Relaxed structures: P63/mmc Pm(0001) on Im-3m Mo(110)

5 cells of Pm(0001) on 8 of Mo(110), with [1-100] along [001]; the film is strained by −0.7% and −2.7% in the plane and +2.4% along its normal. The learned potential PET-MAD placed the film on the substrate, for up to three pairs of terminations. DFT then relaxed up to 6 Å on each side of the interface, with the rest of the substrate held and the rest of the film rigid, and the same atoms of each slab alone.

The interface (Mo48Pm20), relaxed in r2SCAN+rVV10:
68
Lattice="-3.6359 -5.142 0 5.4539 -7.713 0 0 0 35.84" pbc="T T F"
Mo 2.726 -11.567 6.689
Mo -0.91 -8.996 6.689
Mo 1.817 -8.996 6.689
Mo 4.544 -8.996 6.689
Mo -1.819 -6.425 6.689
Mo 0.908 -6.425 6.689
Mo 3.635 -6.425 6.689
Mo -0.001 -3.854 6.689
Mo 0.909 -10.284 8.81
Mo 0 -7.713 8.81
Mo 2.727 -7.713 8.81
Mo -0.909 -5.142 8.81
Mo 1.818 -5.142 8.81
Mo -1.818 -2.571 8.81
Mo 0.909 -2.571 8.81
Mo 0 0 8.81
Mo 1.818 -8.998 11.036
Mo -1.818 -6.428 11.036
Mo 0.909 -6.428 11.036
Mo 3.636 -6.428 11.036
Mo -2.727 -3.856 11.036
Mo 0 -3.857 11.036
Mo 2.727 -3.857 11.036
Mo -0.909 -1.285 11.036
Mo 0.904 -10.289 13.253
Mo 0.002 -7.706 13.262
Mo 2.724 -7.716 13.262
Mo -3.632 -5.136 13.255
Mo -0.914 -5.144 13.255
Mo 1.825 -5.139 13.258
Mo -1.814 -2.569 13.264
Mo 0.907 -2.577 13.257
Mo 2.723 -11.569 15.462
Mo 1.823 -8.99 15.476
Mo -1.82 -6.416 15.477
Mo 0.897 -6.431 15.475
Mo 3.644 -6.42 15.466
Mo 0.015 -3.854 15.479
Mo 2.732 -3.863 15.465
Mo -0.91 -1.297 15.474
Mo 2.69 -7.755 17.606
Mo -0.001 -7.632 17.643
Mo 0.911 -2.657 17.646
Mo -1.758 -2.541 17.634
Mo 1.807 -12.797 17.682
Mo 0.912 -10.305 17.685
Mo -0.991 -5.164 17.65
Mo 1.899 -5.13 17.673
Pm 3.321 -7.006 20.25
Pm 0.365 -4.906 20.24
Pm 0.863 -1.367 20.238
Pm 2.882 -10.766 20.317
Pm -0.061 -8.663 20.297
Pm 0.896 -10.48 23.314
Pm 4.191 -8.918 23.297
Pm 1.266 -6.891 23.286
Pm -1.628 -4.846 23.313
Pm 1.603 -3.268 23.307
Pm 3.004 -10.576 26.24
Pm 0.095 -8.519 26.24
Pm 3.367 -6.976 26.24
Pm 0.459 -4.919 26.24
Pm 0.822 -1.32 26.24
Pm 1.782 -12.298 29.18
Pm 2.146 -8.698 29.18
Pm -0.763 -6.641 29.18
Pm 2.509 -5.099 29.18
Pm -0.4 -3.042 29.18

The strained slab of P63/mmc Pm(0001) alone (Pm20), relaxed in r2SCAN+rVV10:
20
Lattice="-3.6359 -5.142 0 5.4539 -7.713 0 0 0 22.4" pbc="T T F"
Pm -1.611 -6.476 6.842
Pm 1.327 -8.542 6.929
Pm 1.654 -4.954 6.971
Pm -1.251 -2.886 6.971
Pm 4.585 -6.982 7.091
Pm -0.769 -8.412 9.748
Pm 2.129 -10.451 9.818
Pm 2.476 -6.889 9.822
Pm -0.437 -4.826 9.781
Pm -0.012 -1.25 9.79
Pm 1.343 -8.514 12.795
Pm 4.615 -6.972 12.795
Pm -1.566 -6.458 12.795
Pm 1.706 -4.915 12.795
Pm -1.202 -2.858 12.795
Pm 0.121 -10.236 15.735
Pm 3.393 -8.694 15.735
Pm 0.485 -6.637 15.735
Pm -2.424 -4.58 15.735
Pm 0.848 -3.038 15.735
